Relaxed structures from a DFT study of acetic acid adsorbed on bare AlN(10-10)

They can include metastable forms and reference structures, such as a clean host or a free molecule. Learned potentials proposed many of the starting structures, and made any amorphous part.

A slab (48 Al, 2 C, 4 H, 48 N and 2 O atoms), relaxed in r2SCAN+rVV10 with the first 48 atoms held:
104
Lattice="10.556 0 0 -4.6852 8.7729 0 0 0 30" pbc="T T F"
N 8.3 0.931 5.001
N 0.482 2.393 5
N 3.22 3.856 5
N 5.958 5.318 5
N -1.861 6.78 5
N 0.877 8.242 5
Al 1.306 0.851 5.201
Al 4.044 2.313 5.201
Al 6.782 3.775 5.202
Al -1.037 5.237 5.201
Al 1.701 6.699 5.201
Al 4.439 8.161 5.201
Al 6.656 0.716 5.763
N 3.024 0.928 5.84
Al -1.162 2.178 5.763
N 5.762 2.39 5.841
Al 1.576 3.64 5.763
N -2.057 3.853 5.841
Al 4.313 5.102 5.763
N 0.681 5.315 5.84
Al -3.505 6.564 5.763
N 3.419 6.777 5.84
Al -0.767 8.026 5.763
N -4.399 8.239 5.84
N 6.92 0.221 7.64
N -0.898 1.683 7.64
N 1.84 3.146 7.64
N 4.577 4.608 7.64
N -3.241 6.07 7.64
N -0.503 7.532 7.64
Al -0.009 0.019 7.68
Al 2.728 1.482 7.68
Al 5.466 2.944 7.681
Al -2.352 4.406 7.681
Al 0.386 5.868 7.68
Al 3.123 7.33 7.68
Al 5.277 0.003 8.512
N 1.644 0.218 8.535
Al 8.015 1.465 8.512
N 4.381 1.681 8.535
Al 0.197 2.927 8.512
N 7.119 3.143 8.536
Al 2.934 4.389 8.512
N -0.699 4.605 8.535
Al 5.673 5.851 8.512
N 2.038 6.067 8.535
Al -2.146 7.314 8.512
N 4.777 7.529 8.535
Al 1.359 0.731 10.349
N 8.284 0.944 10.317
Al 4.106 2.19 10.341
N 0.452 2.405 10.33
Al 6.854 3.658 10.345
N 3.202 3.87 10.319
Al -0.974 5.122 10.345
N 5.96 5.343 10.319
Al 1.757 6.599 10.333
N -1.852 6.809 10.334
Al 4.497 8.053 10.342
N 0.868 8.264 10.316
Al 4.305 5.131 11.148
Al 6.634 0.756 11.202
N 3.005 0.95 11.212
Al 9.348 2.19 11.218
N 5.746 2.421 11.189
Al 1.545 3.66 11.16
N -2.057 3.879 11.217
N 0.685 5.346 11.235
Al -3.511 6.61 11.177
N 3.397 6.785 11.219
Al -0.761 8.077 11.211
N 6.133 8.263 11.23
N 6.918 0.208 12.977
N 1.822 3.108 12.996
N 4.6 4.59 12.97
N -3.201 6.057 13.007
Al 3.174 7.362 13.029
Al 2.751 1.432 13.078
N 9.623 1.646 13.064
Al 5.504 2.9 13.052
Al 8.218 4.359 13.091
Al 0.346 5.837 13.056
N -0.453 7.54 13.069
Al 5.862 8.762 13.123
Al 2.94 4.376 13.617
Al 5.641 5.944 13.632
Al 0.106 3.019 13.654
Al -2.191 7.443 13.661
N 4.368 1.718 13.834
N 7.111 3.152 13.832
N 1.649 0.202 13.863
Al 5.265 0.155 13.87
Al 7.907 1.542 13.876
N -0.679 4.587 13.873
N 2.085 5.99 13.88
N 4.785 7.467 13.865
H 1.924 6.277 14.845
O 7.825 0.87 15.603
O 1.217 8.471 15.566
C 6.979 0.093 16.124
H 3.422 7.625 17.387
C 2.602 8.341 17.489
H 1.738 7.852 17.931
H 7.648 0.376 18.122

A slab (48 Al, 2 C, 4 H, 48 N and 2 O atoms), relaxed in r2SCAN+rVV10 with the first 48 atoms held:
104
Lattice="10.556 0 0 -4.6852 8.7729 0 0 0 30" pbc="T T F"
N 8.3 0.931 5.001
N 0.482 2.393 5
N 3.22 3.856 5
N 5.958 5.318 5
N -1.861 6.78 5
N 0.877 8.242 5
Al 1.306 0.851 5.201
Al 4.044 2.313 5.201
Al 6.782 3.775 5.202
Al -1.037 5.237 5.201
Al 1.701 6.699 5.201
Al 4.439 8.161 5.201
Al 6.656 0.716 5.763
N 3.024 0.928 5.84
Al -1.162 2.178 5.763
N 5.762 2.39 5.841
Al 1.576 3.64 5.763
N -2.057 3.853 5.841
Al 4.313 5.102 5.763
N 0.681 5.315 5.84
Al -3.505 6.564 5.763
N 3.419 6.777 5.84
Al -0.767 8.026 5.763
N -4.399 8.239 5.84
N 6.92 0.221 7.64
N -0.898 1.683 7.64
N 1.84 3.146 7.64
N 4.577 4.608 7.64
N -3.241 6.07 7.64
N -0.503 7.532 7.64
Al -0.009 0.019 7.68
Al 2.728 1.482 7.68
Al 5.466 2.944 7.681
Al -2.352 4.406 7.681
Al 0.386 5.868 7.68
Al 3.123 7.33 7.68
Al 5.277 0.003 8.512
N 1.644 0.218 8.535
Al 8.015 1.465 8.512
N 4.381 1.681 8.535
Al 0.197 2.927 8.512
N 7.119 3.143 8.536
Al 2.934 4.389 8.512
N -0.699 4.605 8.535
Al 5.673 5.851 8.512
N 2.038 6.067 8.535
Al -2.146 7.314 8.512
N 4.777 7.529 8.535
Al 1.379 0.734 10.344
N 8.283 0.946 10.319
Al 4.106 2.198 10.345
N 0.484 2.419 10.318
Al 6.837 3.675 10.333
N 3.228 3.884 10.334
Al -0.978 5.128 10.343
N 5.949 5.339 10.316
Al 1.754 6.579 10.349
N -1.876 6.793 10.317
Al 4.501 8.038 10.341
N 0.847 8.254 10.331
Al -1.171 2.207 11.148
Al 6.626 0.736 11.16
N 3.023 0.955 11.217
N 5.766 2.422 11.235
Al 1.569 3.686 11.178
N 8.478 3.86 11.219
Al 4.32 5.153 11.211
N 0.658 5.339 11.23
Al -3.527 6.605 11.202
N 3.4 6.798 11.212
Al -0.813 8.039 11.218
N -4.414 8.27 11.189
N 6.903 0.184 12.996
N -0.875 1.666 12.97
N 1.879 3.133 13.007
Al -2.302 4.439 13.03
N 7.313 6.057 12.977
Al 2.743 1.435 13.091
Al 5.426 2.913 13.056
N 4.627 4.616 13.069
Al 0.386 5.838 13.123
Al 3.146 7.281 13.077
N -0.538 7.494 13.064
Al -4.657 8.749 13.051
Al 8.02 1.452 13.617
Al 0.165 3.02 13.632
Al 5.186 0.095 13.654
Al 2.889 4.519 13.661
N 1.635 0.228 13.831
N 4.763 7.567 13.834
N 4.401 1.662 13.873
N 7.165 3.066 13.881
N -0.69 4.543 13.866
Al 5.66 6.003 13.87
N 2.044 6.051 13.863
Al -2.254 7.39 13.876
H 7.005 3.353 14.846
O 6.294 5.552 15.568
O -2.338 6.722 15.605
C 7.366 5.954 16.13
H -2.066 4.745 17.43
C -2.897 5.452 17.506
H 6.794 4.961 17.943
H -2.556 6.275 18.132

A slab (48 Al, 2 C, 4 H, 48 N and 2 O atoms), relaxed in r2SCAN+rVV10 with the first 48 atoms held:
104
Lattice="10.556 0 0 -4.6852 8.7729 0 0 0 30" pbc="T T F"
N 8.3 0.931 5.001
N 0.482 2.393 5
N 3.22 3.856 5
N 5.958 5.318 5
N -1.861 6.78 5
N 0.877 8.242 5
Al 1.306 0.851 5.201
Al 4.044 2.313 5.201
Al 6.782 3.775 5.202
Al -1.037 5.237 5.201
Al 1.701 6.699 5.201
Al 4.439 8.161 5.201
Al 6.656 0.716 5.763
N 3.024 0.928 5.84
Al -1.162 2.178 5.763
N 5.762 2.39 5.841
Al 1.576 3.64 5.763
N -2.057 3.853 5.841
Al 4.313 5.102 5.763
N 0.681 5.315 5.84
Al -3.505 6.564 5.763
N 3.419 6.777 5.84
Al -0.767 8.026 5.763
N -4.399 8.239 5.84
N 6.92 0.221 7.64
N -0.898 1.683 7.64
N 1.84 3.146 7.64
N 4.577 4.608 7.64
N -3.241 6.07 7.64
N -0.503 7.532 7.64
Al -0.009 0.019 7.68
Al 2.728 1.482 7.68
Al 5.466 2.944 7.681
Al -2.352 4.406 7.681
Al 0.386 5.868 7.68
Al 3.123 7.33 7.68
Al 5.277 0.003 8.512
N 1.644 0.218 8.535
Al 8.015 1.465 8.512
N 4.381 1.681 8.535
Al 0.197 2.927 8.512
N 7.119 3.143 8.536
Al 2.934 4.389 8.512
N -0.699 4.605 8.535
Al 5.673 5.851 8.512
N 2.038 6.067 8.535
Al -2.146 7.314 8.512
N 4.777 7.529 8.535
Al 1.379 0.734 10.344
N 8.283 0.946 10.319
Al 4.106 2.198 10.345
N 0.484 2.419 10.318
Al 6.837 3.675 10.333
N 3.228 3.884 10.334
Al -0.978 5.128 10.343
N 5.949 5.339 10.316
Al 1.754 6.579 10.349
N -1.877 6.793 10.317
Al 4.501 8.038 10.341
N 0.847 8.254 10.331
Al -1.171 2.207 11.148
Al 6.626 0.736 11.16
N 3.023 0.955 11.217
N 5.766 2.422 11.236
Al 1.569 3.685 11.178
N 8.478 3.86 11.219
Al 4.32 5.153 11.211
N 0.658 5.339 11.23
Al -3.527 6.605 11.202
N 3.4 6.798 11.212
Al -0.813 8.039 11.218
N -4.414 8.27 11.189
N 6.903 0.184 12.996
N -0.875 1.665 12.97
N 1.879 3.133 13.008
Al -2.302 4.438 13.029
N 7.313 6.057 12.977
Al 2.743 1.435 13.091
Al 5.426 2.913 13.056
N 4.627 4.616 13.069
Al 0.386 5.838 13.123
Al 3.146 7.281 13.077
N -0.538 7.494 13.064
Al -4.657 8.749 13.051
Al 8.02 1.451 13.617
Al 0.165 3.019 13.632
Al 5.186 0.095 13.654
Al 2.889 4.519 13.661
N 1.635 0.228 13.831
N 4.763 7.566 13.834
N 4.401 1.662 13.873
N 7.165 3.066 13.88
N -0.69 4.543 13.866
Al 5.66 6.003 13.87
N 2.044 6.051 13.864
Al -2.254 7.39 13.876
H 7.006 3.353 14.845
O 6.295 5.549 15.567
O -2.338 6.72 15.604
C 7.369 5.947 16.127
H -2.073 4.705 17.403
C -2.885 5.431 17.497
H 6.802 4.956 17.942
H -2.516 6.242 18.122

A slab (48 Al, 2 C, 4 H, 48 N and 2 O atoms), relaxed in r2SCAN+rVV10 with the first 48 atoms held:
104
Lattice="10.556 0 0 -4.6852 8.7729 0 0 0 30" pbc="T T F"
N 8.3 0.931 5.001
N 0.482 2.393 5
N 3.22 3.856 5
N 5.958 5.318 5
N -1.861 6.78 5
N 0.877 8.242 5
Al 1.306 0.851 5.201
Al 4.044 2.313 5.201
Al 6.782 3.775 5.202
Al -1.037 5.237 5.201
Al 1.701 6.699 5.201
Al 4.439 8.161 5.201
Al 6.656 0.716 5.763
N 3.024 0.928 5.84
Al -1.162 2.178 5.763
N 5.762 2.39 5.841
Al 1.576 3.64 5.763
N -2.057 3.853 5.841
Al 4.313 5.102 5.763
N 0.681 5.315 5.84
Al -3.505 6.564 5.763
N 3.419 6.777 5.84
Al -0.767 8.026 5.763
N -4.399 8.239 5.84
N 6.92 0.221 7.64
N -0.898 1.683 7.64
N 1.84 3.146 7.64
N 4.577 4.608 7.64
N -3.241 6.07 7.64
N -0.503 7.532 7.64
Al -0.009 0.019 7.68
Al 2.728 1.482 7.68
Al 5.466 2.944 7.681
Al -2.352 4.406 7.681
Al 0.386 5.868 7.68
Al 3.123 7.33 7.68
Al 5.277 0.003 8.512
N 1.644 0.218 8.535
Al 8.015 1.465 8.512
N 4.381 1.681 8.535
Al 0.197 2.927 8.512
N 7.119 3.143 8.536
Al 2.934 4.389 8.512
N -0.699 4.605 8.535
Al 5.673 5.851 8.512
N 2.038 6.067 8.535
Al -2.146 7.314 8.512
N 4.777 7.529 8.535
Al 1.369 0.739 10.332
N 8.289 0.944 10.323
Al 4.108 2.199 10.348
N 0.48 2.417 10.322
Al 6.834 3.663 10.344
N 3.219 3.879 10.336
Al -0.979 5.127 10.341
N 5.945 5.337 10.314
Al 1.767 6.587 10.348
N -1.874 6.798 10.313
Al 4.5 8.037 10.343
N 0.855 8.26 10.331
Al 6.63 0.751 11.179
N 3.002 0.943 11.228
Al -1.183 2.215 11.158
N 5.742 2.417 11.229
Al 1.563 3.689 11.17
N 8.486 3.871 11.199
Al 4.32 5.143 11.22
N 0.665 5.345 11.219
Al 7.033 6.587 11.191
N 3.409 6.799 11.219
Al -0.799 8.038 11.2
N -4.398 8.271 11.204
N 6.926 0.189 13.009
Al 2.784 1.474 13.046
N -0.863 1.659 12.999
N 1.854 3.121 13.027
N 7.305 6.059 12.96
N -0.526 7.517 13.046
Al 5.835 8.728 13.02
Al 5.488 2.927 13.121
Al 8.191 4.386 13.055
N 4.61 4.609 13.066
Al 0.399 5.857 13.093
Al 3.158 7.292 13.096
Al 7.968 1.56 13.637
Al 0.111 3.087 13.598
Al 5.214 0.112 13.655
Al 2.885 4.519 13.662
N 7.155 3.101 13.843
N -0.717 4.612 13.835
N 1.661 0.183 13.856
N 4.388 1.659 13.878
Al 5.666 5.961 13.877
N 2.043 6.054 13.859
Al -2.184 7.258 13.855
N 4.787 7.536 13.855
H 1.503 0.424 14.835
O 6.287 5.611 15.592
O -2.327 6.742 15.604
C 7.384 5.937 16.122
H -2.216 4.429 17.18
C -2.808 5.316 17.425
H 6.862 5.001 17.969
H -2.184 5.984 18.015

A slab (48 Al and 48 N atoms), relaxed in r2SCAN+rVV10 with the first 48 atoms held:
96
Lattice="10.556 0 0 -4.6852 8.7729 0 0 0 26" pbc="T T F"
N 8.3 0.931 5.001
N 0.482 2.393 5
N 3.22 3.856 5
N 5.958 5.318 5
N -1.861 6.78 5
N 0.877 8.242 5
Al 1.306 0.851 5.201
Al 4.044 2.313 5.201
Al 6.782 3.775 5.202
Al -1.037 5.237 5.201
Al 1.701 6.699 5.201
Al 4.439 8.161 5.201
Al 6.656 0.716 5.763
N 3.024 0.928 5.84
Al -1.162 2.178 5.763
N 5.762 2.39 5.841
Al 1.576 3.64 5.763
N -2.057 3.853 5.841
Al 4.313 5.102 5.763
N 0.681 5.315 5.84
Al -3.505 6.564 5.763
N 3.419 6.777 5.84
Al -0.767 8.026 5.763
N -4.399 8.239 5.84
N 6.92 0.221 7.64
N -0.898 1.683 7.64
N 1.84 3.146 7.64
N 4.577 4.608 7.64
N -3.241 6.07 7.64
N -0.503 7.532 7.64
Al -0.009 0.019 7.68
Al 2.728 1.482 7.68
Al 5.466 2.944 7.681
Al -2.352 4.406 7.681
Al 0.386 5.868 7.68
Al 3.123 7.33 7.68
Al 5.277 0.003 8.512
N 1.644 0.218 8.535
Al 8.015 1.465 8.512
N 4.381 1.681 8.535
Al 0.197 2.927 8.512
N 7.119 3.143 8.536
Al 2.934 4.389 8.512
N -0.699 4.605 8.535
Al 5.673 5.851 8.512
N 2.038 6.067 8.535
Al -2.146 7.314 8.512
N 4.777 7.529 8.535
Al 1.368 0.734 10.347
N 8.291 0.949 10.323
Al 4.106 2.196 10.347
N 0.473 2.411 10.323
Al 6.844 3.658 10.348
N 3.21 3.873 10.323
Al -0.974 5.121 10.347
N 5.948 5.335 10.323
Al 1.763 6.583 10.347
N -1.87 6.798 10.323
Al 4.501 8.045 10.347
N 0.868 8.26 10.323
Al 6.637 0.751 11.177
N 3.011 0.952 11.218
Al -1.18 2.213 11.177
N 5.749 2.414 11.218
Al 1.557 3.675 11.177
N -2.069 3.876 11.218
Al 4.295 5.137 11.177
N 0.668 5.338 11.218
Al -3.523 6.599 11.178
N 3.406 6.801 11.217
Al -0.786 8.061 11.177
N -4.412 8.263 11.218
N 6.933 0.197 13.017
N -0.885 1.66 13.017
N 1.852 3.121 13.017
N 4.59 4.584 13.017
N -3.228 6.045 13.017
N -0.49 7.508 13.017
Al 2.746 1.447 13.096
Al 5.485 2.91 13.096
Al -2.334 4.372 13.097
Al 0.404 5.834 13.096
Al 3.141 7.296 13.096
Al -4.676 8.759 13.096
Al 5.215 0.12 13.655
Al 7.954 1.581 13.655
Al 0.135 3.044 13.656
Al 2.873 4.505 13.656
Al 5.61 5.969 13.655
Al -2.208 7.43 13.656
N 1.654 0.2 13.86
N 4.391 1.663 13.859
N 7.13 3.123 13.859
N -0.689 4.586 13.859
N 2.049 6.048 13.858
N 4.786 7.512 13.858
